Relaxed surfaces of AlSbLiGaSi (R3m)

Miller indices refer to the conventional cell with roughly a = 4.2 Å, c = 20.6 Å. A slab's termination, or an adsorbate's site, needn't be the most stable one. Unless it was free, the lattice is the bulk crystal's, which may come from another functional.

A (0001) slab (2 Al, 2 Ga, 2 Li, 2 Sb and 2 Si atoms), relaxed in r2SCAN with the first 5 atoms held:
10
Lattice="4.235 0 0 -2.1175 3.6676 0 0 0 25.6158" pbc="T T F"
Li 0 0 9.877
Si 2.117 1.223 10.74
Al 0 2.445 11.465
Sb 0 2.445 14.151
Ga 0 0 15.231
Sb 0 0 7.037
Ga 2.117 1.223 8.221
Li 0 2.445 16.822
Si 0 0 17.886
Al 2.117 1.223 18.38

A (11-20) slab (6 Al, 6 Ga, 6 Li, 6 Sb and 6 Si atoms), relaxed in r2SCAN:
30
Lattice="7.3352 0 0 2.4451 7.0108 0 0 0 24.8674" pbc="T T F"
Sb 7.386 2.848 6.78
Li 7.361 5.738 6.807
Si 4.875 6.271 7.13
Ga 5.108 3.909 7.588
Al 0.332 0.371 7.71
Ga 8.49 3.766 9.101
Si 8.485 6.279 9.216
Sb 3.576 2.604 9.296
Li 3.601 5.33 9.347
Al 6.027 6.928 9.253
Sb 7.283 2.688 11.282
Ga 4.826 3.746 11.437
Li 7.295 5.437 11.352
Si 4.847 6.269 11.413
Al 9.743 7.005 11.356
Ga 8.494 3.746 13.43
Li 3.628 5.437 13.515
Si 8.515 6.269 13.454
Al 6.076 7.005 13.512
Sb 3.615 2.688 13.585
Li 7.268 5.33 15.52
Sb 7.243 2.604 15.571
Al 9.695 6.928 15.615
Si 4.817 6.279 15.651
Ga 4.823 3.766 15.767
Al 3.999 0.371 17.157
Ga 1.44 3.909 17.279
Si 8.543 6.271 17.737
Sb 3.719 2.848 18.087
Li 3.694 5.738 18.06

A (01-15) slab (6 Al, 6 Ga, 6 Li, 6 Sb and 6 Si atoms), relaxed in r2SCAN with the first 14 atoms held:
30
Lattice="4.235 0 0 2.1175 9.3014 0 0 0 30.1126" pbc="T T F"
Si 2.117 7.647 11.561
Li 4.235 6.193 11.915
Ga 4.235 3.337 12.669
Sb 2.117 1.719 12.881
Al 2.117 6.586 13.88
Si 4.235 5.236 14.325
Li 2.117 3.782 14.679
Ga 2.117 0.926 15.433
Sb 2.117 8.61 15.645
Al 4.235 4.176 16.644
Si 2.117 2.826 17.09
Li 4.235 1.372 17.444
Ga 2.117 7.817 18.198
Sb 4.235 6.2 18.409
Sb 2.116 6.437 7.108
Ga 4.234 7.957 7.447
Si 2.116 0.716 8.732
Al 4.233 1.916 8.866
Li 2.116 8.448 9.143
Ga 2.117 5.818 9.801
Sb 4.234 4.209 10.066
Al 4.235 8.993 11.137
Al 2.117 1.878 19.494
Si 4.235 0.466 19.833
Li 4.235 8.32 20.141
Ga 4.235 5.315 20.974
Sb 2.117 3.693 21.443
Al 2.117 8.286 21.869
Si 4.235 7.245 22.588
Li 2.117 5.763 23.315

A (01-18) slab (6 Al, 6 Ga, 6 Li, 6 Sb and 6 Si atoms), relaxed in r2SCAN with the first 10 atoms held:
30
Lattice="4.235 0 0 0 12.0335 0 0 0 25.1753" pbc="T T F"
Al 0 6.098 11.414
Li 0 3.186 11.547
Si 2.117 4.683 11.537
Sb 2.117 10.644 11.46
Ga 0 0.233 11.625
Al 2.117 3.118 13.55
Sb 0 7.663 13.596
Li 2.117 0.205 13.684
Si 0 1.702 13.674
Ga 2.117 9.286 13.762
Li 0 8.858 6.861
Sb 2.117 4.53 7.012
Si 2.117 10.464 7.136
Al 0 11.532 7.728
Ga 0 5.911 7.756
Al 2.117 9.097 9.21
Sb 0 1.641 9.296
Ga 2.117 3.272 9.45
Li 2.117 6.204 9.433
Si 0 7.708 9.411
Al 0 0.197 15.745
Sb 2.117 4.722 15.762
Li 0 9.337 15.754
Si 2.117 10.805 15.807
Ga 0 6.348 15.944
Ga 2.117 2.687 17.421
Al 2.117 8.969 17.468
Si 0 7.781 17.971
Sb 0 1.393 18.193
Li 2.117 6.244 18.341

A (10-11) slab (8 Al, 8 Ga, 8 Li, 8 Sb and 8 Si atoms), relaxed in r2SCAN with the first 14 atoms held:
40
Lattice="7.4249 0 0 2.4155 8.1182 0 0 0 28.2621" pbc="T T F"
Si 1.372 4.01 12.543
Si 2.58 8.069 12.543
Ga 5.209 0.659 12.976
Ga 6.417 4.718 12.976
Li 7.579 2.163 13.896
Li 8.787 6.222 13.896
Sb 4.995 2.932 14.366
Sb 6.202 6.991 14.366
Al 2.459 3.687 14.827
Al 3.667 7.746 14.827
Si 1.372 1.801 16.156
Si 2.58 5.86 16.156
Ga 6.417 2.509 16.589
Ga 7.625 6.568 16.589
Sb 4.136 3.887 6.924
Sb 4.96 6.686 6.953
Al 1.797 3.998 8.147
Al 2.915 7.858 8.136
Si 7.665 2.146 8.87
Si 8.66 6.253 8.975
Ga 5.236 2.938 9.198
Ga 6.274 6.884 9.306
Li 6.33 0.376 10.32
Li 7.494 4.357 10.331
Sb 3.783 1.111 10.653
Sb 4.965 5.104 10.813
Al 1.258 1.843 11.204
Al 2.42 5.901 11.214
Li 1.378 3.991 17.422
Li 2.614 8.074 17.428
Sb 4.968 0.741 18.079
Sb 6.128 4.797 18.059
Al 2.416 1.484 18.485
Al 3.517 5.581 18.468
Li 7.356 2.22 19.615
Si 2.525 3.628 19.807
Ga 8.115 5.118 19.823
Ga 8.847 7.486 19.839
Si 3.769 7.744 19.817
Li 3.36 5.621 21.247
